Relaxed structures: Fm-3m HfN(100) on Pm-3m HoRh(100)

9 cells of HfN(100) on 8 of HoRh(100), with [01-1] along [011]; the film is strained by −0.3% and −0.3% in the plane and +0.3% along its normal. The learned potential PET-MAD placed the film on the substrate, for up to three pairs of terminations. DFT then relaxed up to 6 Å on each side of the interface, with the rest of the substrate held and the rest of the film rigid, and the same atoms of each slab alone.

The strained slab of Fm-3m HfN(100) alone (54 Hf and 54 N atoms), relaxed in r2SCAN+rVV10:
108
Lattice="6.7485 6.7485 0 -6.7485 6.7485 0 0 0 25.6" pbc="T T F"
N 0.002 1.131 7.111
N -2.248 3.381 7.111
N 2.251 3.381 7.111
N -4.497 5.63 7.111
N 0.002 5.63 7.111
N 4.501 5.63 7.111
N -2.248 7.88 7.111
N 2.251 7.88 7.111
N 0.002 10.129 7.111
Hf 0.002 3.381 7.297
Hf -2.248 5.63 7.297
Hf 2.251 5.63 7.297
Hf -4.497 7.88 7.297
Hf 0.002 7.88 7.297
Hf 4.501 7.88 7.297
Hf -2.248 10.129 7.297
Hf 2.251 10.129 7.297
Hf 0.002 12.379 7.297
N 0.002 3.381 9.385
N -2.247 5.631 9.385
N 2.251 5.631 9.385
N -4.497 7.88 9.385
N 0.002 7.88 9.385
N 4.501 7.88 9.385
N -2.248 10.13 9.385
N 2.251 10.13 9.385
N 0.002 12.379 9.385
Hf 0.002 1.132 9.491
Hf -2.248 3.381 9.491
Hf 2.252 3.381 9.491
Hf -4.497 5.631 9.491
Hf 0.002 5.631 9.491
Hf 4.501 5.631 9.491
Hf -2.248 7.88 9.491
Hf 2.252 7.88 9.491
Hf 0.002 10.13 9.491
Hf 0.002 3.382 11.625
Hf -2.247 5.631 11.625
Hf 2.252 5.631 11.625
Hf -4.497 7.881 11.625
Hf 0.002 7.881 11.625
Hf 4.501 7.881 11.625
Hf -2.247 10.13 11.625
Hf 2.252 10.13 11.625
Hf 0.002 12.38 11.625
N 0.002 1.132 11.741
N -2.247 3.382 11.741
N 2.252 3.382 11.741
N -4.497 5.631 11.741
N 0.002 5.631 11.741
N 4.501 5.631 11.741
N -2.247 7.881 11.741
N 2.252 7.881 11.741
N 0.002 10.13 11.741
Hf 0.002 1.132 13.925
Hf -2.247 3.382 13.925
N 0.002 3.382 13.925
Hf 2.252 3.382 13.925
Hf -4.497 5.631 13.925
N -2.247 5.631 13.925
Hf 0.002 5.631 13.925
N 2.252 5.631 13.925
Hf 4.501 5.631 13.925
N -4.497 7.881 13.925
Hf -2.247 7.881 13.925
N 0.002 7.881 13.925
Hf 2.252 7.881 13.925
N 4.501 7.881 13.925
N -2.247 10.13 13.925
Hf 0.002 10.13 13.925
N 2.252 10.13 13.925
N 0.002 12.38 13.925
N 0.004 1.132 16.198
N -2.245 3.381 16.198
Hf 0.003 3.381 16.179
N 2.253 3.381 16.198
N -4.495 5.631 16.198
Hf -2.246 5.631 16.179
N 0.004 5.631 16.198
Hf 2.253 5.631 16.179
N 4.503 5.631 16.198
Hf -4.496 7.88 16.179
N -2.245 7.88 16.198
Hf 0.003 7.88 16.179
N 2.253 7.88 16.198
Hf 4.502 7.88 16.179
Hf -2.246 10.13 16.179
N 0.004 10.13 16.198
Hf 2.253 10.13 16.179
Hf 0.003 12.379 16.179
Hf 0.005 1.133 18.34
Hf -2.244 3.382 18.34
Hf 2.255 3.382 18.34
Hf -4.494 5.632 18.34
Hf 0.005 5.632 18.34
Hf 4.504 5.632 18.34
Hf -2.244 7.881 18.34
Hf 2.255 7.881 18.34
Hf 0.005 10.13 18.34
N 0.005 3.382 18.544
N -2.244 5.631 18.544
N 2.255 5.631 18.544
N -4.494 7.881 18.544
N 0.005 7.881 18.544
N 4.504 7.881 18.544
N -2.244 10.13 18.544
N 2.255 10.13 18.544
N 0.005 12.38 18.544
